Relaxed structures: Pm-3n Cr3Si(111) on P63/mmc PtSb(10-10)

4 cells of Cr3Si(111) on 6 of PtSb(10-10), with [1-21] along [0001]; the film is strained by +0.9% and −1.2% in the plane and +0.2% along its normal. The learned potential PET-MAD placed the film on the substrate, for up to three pairs of terminations. DFT then relaxed up to 6 Å on each side of the interface, with the rest of the substrate held and the rest of the film rigid, and the same atoms of each slab alone.

The interface (108 Cr, 48 Pt, 48 Sb and 36 Si atoms), relaxed in r2SCAN+rVV10:
240
Lattice="0 11.0406 0 -12.4799 0 0 0 0 38.4" pbc="T T F"
Sb -8.32 1.378 6.557
Sb -4.16 1.378 6.557
Sb 0 1.378 6.557
Sb -8.32 6.899 6.557
Sb -4.16 6.899 6.557
Sb 0 6.899 6.557
Pt -10.406 0.005 7.772
Pt -6.246 0.005 7.772
Pt -2.086 0.005 7.772
Pt -10.402 2.747 7.77
Pt -6.242 2.747 7.77
Pt -2.082 2.747 7.77
Pt -10.406 5.526 7.772
Pt -6.246 5.526 7.772
Pt -2.086 5.526 7.772
Pt -10.402 8.267 7.77
Pt -6.242 8.267 7.77
Pt -2.082 8.267 7.77
Sb -8.321 4.137 8.813
Sb -4.161 4.137 8.813
Sb -0.001 4.137 8.813
Sb -8.321 9.657 8.813
Sb -4.161 9.657 8.813
Sb -0.001 9.657 8.813
Sb -10.4 1.378 10.097
Sb -6.24 1.378 10.097
Sb -2.08 1.378 10.097
Sb -10.4 6.899 10.097
Sb -6.24 6.899 10.097
Sb -2.08 6.899 10.097
Pt -8.32 2.765 11.26
Pt -4.16 2.765 11.26
Pt 0 2.765 11.26
Pt -8.321 5.516 11.257
Pt -4.161 5.516 11.257
Pt -0.001 5.516 11.257
Pt -8.32 8.285 11.26
Pt -4.16 8.285 11.26
Pt 0 8.285 11.26
Pt -8.321 11.036 11.257
Pt -4.161 11.036 11.257
Pt -0.001 11.036 11.257
Sb -10.4 4.14 12.446
Sb -6.24 4.14 12.446
Sb -2.08 4.14 12.446
Sb -10.4 9.661 12.446
Sb -6.24 9.661 12.446
Sb -2.08 9.661 12.446
Sb -8.32 1.38 13.647
Sb -4.16 1.38 13.647
Sb 0 1.38 13.647
Sb -8.32 6.9 13.647
Sb -4.16 6.9 13.647
Sb 0 6.9 13.647
Pt -6.252 8.235 14.683
Pt -2.011 8.287 14.688
Pt -2.087 2.75 14.794
Pt -10.424 2.778 14.807
Pt -6.183 5.482 14.813
Pt -10.402 0.005 14.875
Pt -6.257 0.016 14.884
Pt -6.328 2.781 14.858
Pt -10.312 5.503 14.867
Pt -2.197 5.514 14.899
Pt -10.453 8.236 14.939
Pt -2.031 11.022 14.877
Sb -8.304 9.608 15.908
Sb -4.189 9.646 15.876
Sb -0.007 4.202 15.957
Sb -4.168 3.979 16.11
Sb -12.457 9.616 16.155
Sb -8.421 4.043 16.28
Sb -2.062 7.216 17.093
Sb -2.274 1.185 17.232
Sb -10.614 1.464 17.22
Sb -6.541 1.335 17.3
Sb -6.002 6.308 17.36
Sb -10.289 6.839 17.428
Pt -0.303 2.691 18.138
Pt -4.256 8.24 18.096
Pt -0.165 5.827 18.17
Pt -4.37 2.329 18.395
Sb -6.824 9.047 18.39
Pt -8.747 2.648 18.624
Sb -2.409 4.261 18.736
Pt -12.421 8.537 18.684
Pt -8.101 5.328 18.81
Pt -0.933 0.384 19.466
Sb -10.286 10.068 19.47
Pt -4.987 10.799 19.537
Pt -7.748 0.282 19.62
Pt -4.432 5.962 19.603
Pt -8.825 7.786 19.589
Sb -6.043 3.903 19.838
Sb -2.697 9.562 19.82
Sb -11.854 4.29 20.092
Cr -0.475 6.867 20.801
Cr -9.91 1.262 20.902
Cr -3.679 1.399 20.924
Cr -1.39 2.514 20.867
Cr -9.372 3.879 20.857
Cr -6.821 6.759 20.889
Cr -10.949 7.848 20.94
Cr -4.679 8.088 20.901
Cr -7.695 2.396 21.042
Cr -3.498 3.914 21
Cr -6.767 9.356 21.014
Cr -0.318 9.498 21.034
Si -9.142 6.212 21.522
Si -2.856 6.271 21.546
Si -6.003 0.685 21.557
Si -12.193 0.782 21.585
Cr -2.143 0.3 22.091
Cr -5.282 5.753 22.14
Cr -2.006 8.555 22.137
Cr -8.44 0.218 22.175
Cr -11.35 3.006 22.241
Cr -5.153 2.976 22.234
Cr -7.521 4.328 22.243
Cr -1.288 4.35 22.152
Cr -11.508 5.82 22.215
Cr -8.333 8.541 22.193
Cr -10.679 9.841 22.206
Cr -4.42 9.871 22.158
Si -9.121 2.511 22.932
Si -2.831 2.542 22.909
Si -6.011 8.04 22.905
Si -12.252 8.071 22.948
Cr -10.676 0.654 23.519
Cr -4.437 0.694 23.492
Cr -6.753 2.052 23.517
Cr -0.491 2.087 23.488
Cr -9.876 4.855 23.5
Cr -3.641 4.868 23.493
Cr -7.573 6.202 23.482
Cr -1.314 6.212 23.488
Cr -9.882 7.579 23.511
Cr -3.649 7.595 23.472
Cr -6.781 10.37 23.507
Cr -0.532 10.413 23.504
Si -12.224 4.376 24.114
Si -5.97 4.375 24.129
Si -9.121 9.882 24.14
Si -2.857 9.89 24.082
Cr -8.327 1.131 24.794
Cr -2.094 1.139 24.78
Cr -10.679 2.535 24.802
Cr -4.436 2.528 24.783
Cr -8.313 3.923 24.788
Cr -2.087 3.94 24.774
Cr -11.441 6.663 24.784
Cr -5.207 6.668 24.774
Cr -7.568 8.043 24.784
Cr -1.338 8.057 24.787
Cr -11.458 9.46 24.799
Cr -5.207 9.451 24.767
Si -12.233 0.703 25.465
Si -5.983 0.688 25.464
Si -9.105 6.209 25.465
Si -2.874 6.22 25.451
Cr -9.883 0.229 26.083
Cr -3.634 0.227 26.062
Cr -6.767 2.995 26.075
Cr -0.528 2.999 26.071
Cr -10.67 4.366 26.072
Cr -4.428 4.367 26.078
Cr -6.756 5.749 26.074
Cr -0.526 5.746 26.076
Cr -9.891 8.514 26.084
Cr -3.647 8.524 26.065
Cr -7.556 9.881 26.075
Cr -1.321 9.89 26.072
Si -9.108 2.53 26.719
Si -2.868 2.53 26.719
Si -12.228 8.05 26.719
Si -5.988 8.05 26.719
Cr -7.566 0.699 27.381
Cr -1.326 0.699 27.381
Cr -11.436 2.077 27.384
Cr -5.196 2.077 27.384
Cr -8.336 4.809 27.384
Cr -2.096 4.809 27.384
Cr -10.686 6.219 27.381
Cr -4.446 6.219 27.381
Cr -8.316 7.597 27.384
Cr -2.076 7.597 27.384
Cr -11.456 10.329 27.384
Cr -5.216 10.329 27.384
Si -12.227 4.37 28.058
Si -5.988 4.37 28.058
Si -9.108 9.891 28.058
Si -2.868 9.891 28.058
Cr -9.889 1.17 28.646
Cr -3.649 1.17 28.646
Cr -7.562 2.516 28.65
Cr -1.322 2.516 28.65
Cr -9.864 3.905 28.648
Cr -3.624 3.905 28.648
Cr -6.769 6.69 28.646
Cr -0.529 6.69 28.646
Cr -10.682 8.037 28.65
Cr -4.442 8.037 28.65
Cr -6.745 9.425 28.648
Cr -0.504 9.425 28.648
Si -12.227 0.689 29.241
Si -5.987 0.689 29.241
Si -9.107 6.21 29.241
Si -2.867 6.21 29.241
Cr -8.247 0.187 30.032
Cr -2.007 0.187 30.032
Cr -11.53 2.933 30.034
Cr -5.29 2.933 30.034
Cr -7.56 4.461 30.022
Cr -1.32 4.461 30.022
Cr -11.367 5.707 30.032
Cr -5.127 5.707 30.032
Cr -8.41 8.454 30.034
Cr -2.17 8.454 30.034
Cr -10.68 9.982 30.022
Cr -4.44 9.982 30.022
Si -9.108 2.526 30.544
Si -2.868 2.526 30.544
Si -12.228 8.047 30.544
Si -5.988 8.047 30.544
Cr -10.678 0.679 31.14
Cr -4.438 0.679 31.14
Cr -6.742 2.051 31.147
Cr -0.502 2.051 31.147
Cr -9.869 4.845 31.138
Cr -3.629 4.845 31.138
Cr -7.558 6.2 31.14
Cr -1.318 6.2 31.14
Cr -9.862 7.572 31.147
Cr -3.622 7.572 31.147
Cr -6.749 10.366 31.138
Cr -0.509 10.366 31.138
Si -12.231 4.367 31.917
Si -5.991 4.367 31.917
Si -9.111 9.887 31.917
Si -2.871 9.887 31.917

The strained slab of Pm-3n Cr3Si(111) alone (108 Cr and 36 Si atoms), relaxed in r2SCAN+rVV10:
144
Lattice="0 11.0406 0 -12.4799 0 0 0 0 24" pbc="T T F"
Cr -9.917 1.249 6.55
Cr -3.677 1.249 6.55
Cr -6.798 6.77 6.55
Cr -0.557 6.77 6.55
Cr -7.598 2.492 6.562
Cr -1.358 2.492 6.562
Cr -9.834 3.922 6.556
Cr -3.594 3.922 6.556
Cr -10.718 8.013 6.562
Cr -4.478 8.013 6.562
Cr -6.714 9.442 6.556
Cr -0.474 9.442 6.556
Si -12.241 0.697 7.017
Si -6.001 0.697 7.017
Si -9.12 6.217 7.017
Si -2.881 6.217 7.017
Cr -8.44 0.29 7.596
Cr -2.2 0.29 7.596
Cr -11.372 3.053 7.596
Cr -5.132 3.053 7.596
Cr -7.555 4.272 7.594
Cr -1.315 4.272 7.594
Cr -11.56 5.81 7.596
Cr -5.32 5.81 7.596
Cr -8.252 8.574 7.596
Cr -2.012 8.574 7.596
Cr -10.675 9.792 7.594
Cr -4.435 9.792 7.594
Si -9.12 2.543 8.447
Si -2.88 2.543 8.447
Si -12.24 8.063 8.447
Si -6 8.063 8.447
Cr -10.713 0.694 9
Cr -4.473 0.694 9
Cr -6.759 2.047 8.996
Cr -0.519 2.047 8.996
Cr -9.889 4.871 8.998
Cr -3.649 4.871 8.998
Cr -7.593 6.214 9
Cr -1.353 6.214 9
Cr -9.879 7.567 8.996
Cr -3.639 7.567 8.996
Cr -6.769 10.391 8.998
Cr -0.529 10.391 8.998
Si -12.241 4.373 9.569
Si -6.001 4.373 9.569
Si -9.121 9.894 9.569
Si -2.881 9.894 9.569
Cr -8.32 1.142 10.274
Cr -2.08 1.142 10.274
Cr -10.703 2.519 10.278
Cr -4.463 2.519 10.278
Cr -8.344 3.943 10.277
Cr -2.104 3.943 10.277
Cr -11.44 6.662 10.274
Cr -5.2 6.662 10.274
Cr -7.583 8.04 10.278
Cr -1.343 8.04 10.278
Cr -11.464 9.463 10.277
Cr -5.224 9.463 10.277
Si -12.24 0.694 10.964
Si -6 0.694 10.964
Si -9.12 6.214 10.964
Si -2.881 6.214 10.964
Cr -9.887 0.217 11.563
Cr -3.647 0.217 11.563
Cr -6.774 3.01 11.562
Cr -0.534 3.01 11.562
Cr -10.697 4.37 11.562
Cr -4.457 4.37 11.562
Cr -6.767 5.738 11.563
Cr -0.527 5.738 11.563
Cr -9.893 8.53 11.562
Cr -3.653 8.53 11.562
Cr -7.577 9.89 11.562
Cr -1.337 9.89 11.562
Si -9.12 2.531 12.207
Si -2.88 2.531 12.207
Si -12.24 8.051 12.207
Si -6 8.051 12.207
Cr -7.578 0.7 12.869
Cr -1.338 0.7 12.869
Cr -11.448 2.078 12.873
Cr -5.208 2.078 12.873
Cr -8.348 4.81 12.872
Cr -2.108 4.81 12.872
Cr -10.698 6.22 12.869
Cr -4.458 6.22 12.869
Cr -8.328 7.598 12.873
Cr -2.088 7.598 12.873
Cr -11.468 10.33 12.872
Cr -5.228 10.33 12.872
Si -12.239 4.372 13.546
Si -6 4.372 13.546
Si -9.12 9.892 13.546
Si -2.88 9.892 13.546
Cr -9.901 1.171 14.135
Cr -3.661 1.171 14.135
Cr -7.574 2.517 14.139
Cr -1.334 2.517 14.139
Cr -9.876 3.906 14.137
Cr -3.636 3.906 14.137
Cr -6.781 6.691 14.135
Cr -0.541 6.691 14.135
Cr -10.694 8.037 14.139
Cr -4.454 8.037 14.139
Cr -6.756 9.426 14.137
Cr -0.516 9.426 14.137
Si -12.239 0.69 14.729
Si -5.999 0.69 14.729
Si -9.119 6.21 14.729
Si -2.879 6.21 14.729
Cr -8.259 0.188 15.521
Cr -2.019 0.188 15.521
Cr -11.542 2.934 15.523
Cr -5.302 2.934 15.523
Cr -7.572 4.462 15.511
Cr -1.332 4.462 15.511
Cr -11.379 5.708 15.521
Cr -5.139 5.708 15.521
Cr -8.422 8.455 15.523
Cr -2.182 8.455 15.523
Cr -10.691 9.982 15.511
Cr -4.452 9.982 15.511
Si -9.12 2.527 16.033
Si -2.88 2.527 16.033
Si -12.24 8.048 16.033
Si -6 8.048 16.033
Cr -10.69 0.68 16.629
Cr -4.449 0.68 16.629
Cr -6.754 2.052 16.635
Cr -0.514 2.052 16.635
Cr -9.881 4.846 16.626
Cr -3.641 4.846 16.626
Cr -7.569 6.201 16.629
Cr -1.33 6.201 16.629
Cr -9.874 7.573 16.635
Cr -3.634 7.573 16.635
Cr -6.761 10.367 16.626
Cr -0.521 10.367 16.626
Si -12.243 4.368 17.405
Si -6.003 4.368 17.405
Si -9.123 9.888 17.405
Si -2.883 9.888 17.405

The interface (108 Cr, 48 Pt, 48 Sb and 36 Si atoms), relaxed in r2SCAN+rVV10:
240
Lattice="0 11.0406 0 -12.4799 0 0 0 0 38.4" pbc="T T F"
Sb -8.32 1.378 6.716
Sb -4.16 1.378 6.716
Sb 0 1.378 6.716
Sb -8.32 6.899 6.716
Sb -4.16 6.899 6.716
Sb 0 6.899 6.716
Pt -10.406 0.005 7.931
Pt -6.246 0.005 7.931
Pt -2.086 0.005 7.931
Pt -10.402 2.747 7.929
Pt -6.242 2.747 7.929
Pt -2.082 2.747 7.929
Pt -10.406 5.526 7.931
Pt -6.246 5.526 7.931
Pt -2.086 5.526 7.931
Pt -10.402 8.267 7.929
Pt -6.242 8.267 7.929
Pt -2.082 8.267 7.929
Sb -8.321 4.137 8.973
Sb -4.161 4.137 8.973
Sb -0.001 4.137 8.973
Sb -8.321 9.657 8.973
Sb -4.161 9.657 8.973
Sb -0.001 9.657 8.973
Sb -10.4 1.378 10.256
Sb -6.24 1.378 10.256
Sb -2.08 1.378 10.256
Sb -10.4 6.899 10.256
Sb -6.24 6.899 10.256
Sb -2.08 6.899 10.256
Pt -8.32 2.765 11.42
Pt -4.16 2.765 11.42
Pt 0 2.765 11.42
Pt -8.321 5.516 11.417
Pt -4.161 5.516 11.417
Pt -0.001 5.516 11.417
Pt -8.32 8.285 11.42
Pt -4.16 8.285 11.42
Pt 0 8.285 11.42
Pt -8.321 11.036 11.417
Pt -4.161 11.036 11.417
Pt -0.001 11.036 11.417
Sb -10.4 4.14 12.605
Sb -6.24 4.14 12.605
Sb -2.08 4.14 12.605
Sb -10.4 9.661 12.605
Sb -6.24 9.661 12.605
Sb -2.08 9.661 12.605
Sb -8.32 1.38 13.806
Sb -4.16 1.38 13.806
Sb 0 1.38 13.806
Sb -8.32 6.9 13.806
Sb -4.16 6.9 13.806
Sb 0 6.9 13.806
Pt -10.432 2.762 14.943
Pt -6.15 2.787 14.939
Pt -2.144 0.003 14.966
Pt -10.473 5.511 14.994
Pt -2.069 5.494 14.966
Pt -10.312 8.295 15.023
Pt -6.334 8.287 14.983
Pt -2.107 8.276 14.996
Pt -6.287 11.025 14.953
Pt -10.336 0.014 15.086
Pt -2.068 2.755 15.068
Pt -6.149 5.537 15.118
Sb -8.296 4.132 16.107
Sb -0.022 9.73 16.096
Sb -4.177 9.627 16.151
Sb -12.459 4.127 16.267
Sb -8.318 9.698 16.3
Sb -4.135 4.109 16.352
Sb -6.059 1.37 17.222
Sb -10.419 6.861 17.346
Sb -10.389 1.498 17.421
Sb -2.199 6.743 17.352
Sb -6.308 7.028 17.392
Sb -2.063 1.466 17.459
Pt -0.136 8.14 18.22
Pt -8.06 2.593 18.269
Pt -4.091 0.054 18.362
Pt -0.037 0.086 18.424
Pt -8.179 9.266 18.897
Pt -8.35 6.345 19.034
Pt -4.173 7.436 18.992
Pt -3.664 4.665 19.058
Sb -0.914 4.245 19.323
Sb -6.379 4.396 19.305
Sb -2.278 9.419 19.312
Sb -10.644 9.527 19.461
Sb -5.769 9.493 19.679
Sb -9.593 3.974 19.886
Pt -3.6 2.146 20.031
Pt -8.813 0.762 20.14
Pt -11.716 2.004 20.209
Pt -12.094 6.534 20.31
Si -9.799 6.452 20.929
Si -0.701 0.304 20.957
Si -6.686 0.713 21.023
Si -3.753 6.085 20.97
Cr -4.339 0.026 21.48
Cr -7.685 2.892 21.497
Cr -1.541 2.887 21.601
Cr -5.275 4.026 21.599
Cr -11.597 4.175 21.605
Cr -7.49 5.602 21.559
Cr -4.508 8.344 21.621
Cr -8.516 9.498 21.551
Cr -10.739 0 21.69
Cr -1.454 5.488 21.727
Cr -10.87 8.435 21.771
Cr -2.213 9.605 21.825
Si -9.988 2.315 22.216
Si -0.657 7.812 22.239
Si -3.761 2.295 22.321
Si -6.827 7.854 22.27
Cr -9.155 4.691 22.728
Cr -8.427 0.391 22.791
Cr -12.412 1.873 22.823
Cr -5.299 5.918 22.845
Cr -6.047 10.19 22.803
Cr -2.201 0.423 22.891
Cr -6.133 1.942 22.913
Cr -2.93 4.639 22.92
Cr -11.535 5.964 22.876
Cr -2.991 7.394 22.897
Cr -9.229 7.457 22.938
Cr -12.303 10.131 22.9
Si -6.889 4.18 23.518
Si -0.605 4.14 23.561
Si -9.968 9.711 23.617
Si -3.8 9.692 23.586
Cr -8.434 2.329 24.149
Cr -4.535 0.941 24.183
Cr -10.769 0.962 24.176
Cr -2.193 2.326 24.198
Cr -10.744 3.691 24.151
Cr -4.541 3.699 24.214
Cr -7.626 6.468 24.187
Cr -1.385 6.455 24.208
Cr -11.567 7.842 24.224
Cr -5.307 7.838 24.195
Cr -7.626 9.223 24.177
Cr -1.415 9.198 24.231
Si -6.881 0.48 24.783
Si -0.621 0.484 24.809
Si -9.975 5.99 24.792
Si -3.755 6.009 24.821
Cr -8.438 4.154 25.444
Cr -9.204 0.041 25.471
Cr -2.958 0.019 25.482
Cr -12.31 2.773 25.452
Cr -6.086 2.779 25.464
Cr -2.194 4.152 25.463
Cr -12.32 5.537 25.475
Cr -6.088 5.533 25.469
Cr -9.197 8.29 25.482
Cr -2.966 8.295 25.481
Cr -11.558 9.673 25.49
Cr -5.329 9.678 25.477
Si -9.983 2.321 26.124
Si -3.75 2.313 26.136
Si -6.865 7.834 26.134
Si -0.629 7.831 26.151
Cr -11.546 0.476 26.774
Cr -5.306 0.476 26.774
Cr -7.645 1.855 26.775
Cr -1.405 1.855 26.775
Cr -10.763 4.618 26.772
Cr -4.523 4.618 26.772
Cr -8.426 5.997 26.774
Cr -2.186 5.997 26.774
Cr -10.764 7.375 26.775
Cr -4.525 7.375 26.775
Cr -7.643 10.138 26.772
Cr -1.403 10.138 26.772
Si -6.868 4.156 27.398
Si -0.628 4.156 27.398
Si -9.988 9.677 27.398
Si -3.748 9.677 27.398
Cr -9.21 0.909 28.052
Cr -2.97 0.909 28.052
Cr -11.572 2.324 28.05
Cr -5.332 2.324 28.05
Cr -9.193 3.708 28.054
Cr -2.953 3.708 28.054
Cr -12.329 6.43 28.052
Cr -6.09 6.43 28.052
Cr -8.452 7.845 28.05
Cr -2.212 7.845 28.05
Cr -12.313 9.229 28.054
Cr -6.073 9.229 28.054
Si -6.867 0.474 28.726
Si -0.627 0.474 28.726
Si -9.987 5.995 28.726
Si -3.747 5.995 28.726
Cr -7.639 2.798 29.341
Cr -1.399 2.798 29.341
Cr -11.568 4.142 29.346
Cr -5.329 4.142 29.346
Cr -7.626 5.519 29.346
Cr -1.387 5.519 29.346
Cr -10.759 8.318 29.341
Cr -4.519 8.318 29.341
Cr -8.448 9.662 29.346
Cr -2.208 9.662 29.346
Cr -10.746 11.039 29.346
Cr -4.507 11.039 29.346
Si -9.985 2.31 29.855
Si -3.745 2.31 29.855
Si -6.865 7.83 29.855
Si -0.625 7.83 29.855
Cr -8.425 0.592 30.716
Cr -2.186 0.592 30.716
Cr -12.229 1.792 30.716
Cr -5.989 1.792 30.716
Cr -9.31 4.549 30.713
Cr -3.071 4.549 30.713
Cr -11.545 6.112 30.716
Cr -5.305 6.112 30.716
Cr -9.109 7.312 30.716
Cr -2.869 7.312 30.716
Cr -12.431 10.07 30.713
Cr -6.191 10.07 30.713
Si -6.868 4.153 31.288
Si -0.628 4.153 31.288
Si -9.988 9.673 31.288
Si -3.748 9.673 31.288
Cr -10.711 0.97 31.754
Cr -4.471 0.97 31.754
Cr -8.479 2.324 31.758
Cr -2.24 2.324 31.758
Cr -10.744 3.615 31.754
Cr -4.504 3.615 31.754
Cr -7.591 6.49 31.754
Cr -1.351 6.49 31.754
Cr -11.6 7.844 31.758
Cr -5.36 7.844 31.758
Cr -7.624 9.136 31.754
Cr -1.384 9.136 31.754

The strained slab of Pm-3n Cr3Si(111) alone (108 Cr and 36 Si atoms), relaxed in r2SCAN+rVV10:
144
Lattice="0 11.0406 0 -12.4799 0 0 0 0 24" pbc="T T F"
Si -6.865 0.502 6.613
Si -0.625 0.502 6.613
Si -9.985 6.022 6.613
Si -3.745 6.022 6.613
Cr -10.678 0.045 7.339
Cr -4.439 0.045 7.339
Cr -7.665 2.857 7.334
Cr -1.425 2.857 7.334
Cr -11.556 4.119 7.341
Cr -5.316 4.119 7.341
Cr -7.558 5.565 7.339
Cr -1.319 5.565 7.339
Cr -10.785 8.378 7.334
Cr -4.545 8.378 7.334
Cr -8.436 9.64 7.341
Cr -2.196 9.64 7.341
Si -9.976 2.334 7.935
Si -3.736 2.334 7.935
Si -6.856 7.855 7.935
Si -0.616 7.855 7.935
Cr -8.427 0.384 8.47
Cr -2.187 0.384 8.47
Cr -12.401 1.93 8.463
Cr -6.161 1.93 8.463
Cr -9.1 4.681 8.46
Cr -2.86 4.681 8.46
Cr -11.546 5.905 8.47
Cr -5.307 5.905 8.47
Cr -9.281 7.45 8.463
Cr -3.042 7.45 8.463
Cr -12.219 10.201 8.46
Cr -5.979 10.201 8.46
Si -6.855 4.169 9.236
Si -0.616 4.169 9.236
Si -9.975 9.69 9.236
Si -3.735 9.69 9.236
Cr -10.751 3.697 9.85
Cr -4.511 3.697 9.85
Cr -7.631 9.218 9.85
Cr -1.391 9.218 9.85
Cr -10.74 0.959 9.853
Cr -4.5 0.959 9.853
Cr -8.426 2.34 9.851
Cr -2.186 2.34 9.851
Cr -7.62 6.479 9.853
Cr -1.38 6.479 9.853
Cr -11.546 7.861 9.851
Cr -5.306 7.861 9.851
Si -6.856 0.49 10.427
Si -0.616 0.49 10.427
Si -9.976 6.01 10.427
Si -3.736 6.01 10.427
Cr -9.196 0.047 11.114
Cr -2.956 0.047 11.114
Cr -12.301 2.776 11.109
Cr -6.061 2.776 11.109
Cr -8.435 4.161 11.113
Cr -2.195 4.161 11.113
Cr -12.316 5.567 11.114
Cr -6.076 5.567 11.114
Cr -9.181 8.296 11.109
Cr -2.941 8.296 11.109
Cr -11.555 9.681 11.113
Cr -5.315 9.681 11.113
Si -9.974 2.327 11.794
Si -3.734 2.327 11.794
Si -6.854 7.847 11.794
Si -0.614 7.847 11.794
Cr -11.533 0.486 12.421
Cr -5.293 0.486 12.421
Cr -7.632 1.864 12.421
Cr -1.392 1.864 12.421
Cr -10.751 4.627 12.418
Cr -4.511 4.627 12.418
Cr -8.413 6.006 12.421
Cr -2.174 6.006 12.421
Cr -10.752 7.385 12.421
Cr -4.512 7.385 12.421
Cr -7.631 10.147 12.418
Cr -1.391 10.147 12.418
Si -6.855 4.166 13.045
Si -0.615 4.166 13.045
Si -9.975 9.686 13.045
Si -3.735 9.686 13.045
Cr -9.197 0.919 13.699
Cr -2.957 0.919 13.699
Cr -11.559 2.334 13.697
Cr -5.319 2.334 13.697
Cr -9.181 3.718 13.701
Cr -2.941 3.718 13.701
Cr -12.317 6.439 13.699
Cr -6.077 6.439 13.699
Cr -8.44 7.854 13.697
Cr -2.2 7.854 13.697
Cr -12.3 9.238 13.701
Cr -6.061 9.238 13.701
Si -6.855 0.484 14.373
Si -0.615 0.484 14.373
Si -9.975 6.004 14.373
Si -3.735 6.004 14.373
Cr -10.734 0.008 14.992
Cr -4.494 0.008 14.992
Cr -7.627 2.807 14.988
Cr -1.387 2.807 14.988
Cr -11.556 4.151 14.992
Cr -5.316 4.151 14.992
Cr -7.614 5.528 14.992
Cr -1.374 5.528 14.992
Cr -10.747 8.328 14.988
Cr -4.507 8.328 14.988
Cr -8.436 9.671 14.992
Cr -2.196 9.671 14.992
Si -9.973 2.319 15.502
Si -3.733 2.319 15.502
Si -6.853 7.839 15.502
Si -0.613 7.839 15.502
Cr -8.413 0.601 16.362
Cr -2.173 0.601 16.362
Cr -12.217 1.801 16.362
Cr -5.977 1.801 16.362
Cr -9.298 4.559 16.36
Cr -3.058 4.559 16.36
Cr -11.533 6.121 16.362
Cr -5.293 6.121 16.362
Cr -9.097 7.321 16.362
Cr -2.857 7.321 16.362
Cr -12.418 10.079 16.36
Cr -6.178 10.079 16.36
Si -6.856 4.162 16.934
Si -0.616 4.162 16.934
Si -9.976 9.682 16.934
Si -3.736 9.682 16.934
Cr -10.699 0.979 17.401
Cr -4.459 0.979 17.401
Cr -8.467 2.333 17.405
Cr -2.227 2.333 17.405
Cr -10.732 3.625 17.401
Cr -4.492 3.625 17.401
Cr -7.579 6.499 17.401
Cr -1.339 6.499 17.401
Cr -11.587 7.853 17.405
Cr -5.347 7.853 17.405
Cr -7.612 9.145 17.401
Cr -1.372 9.145 17.401
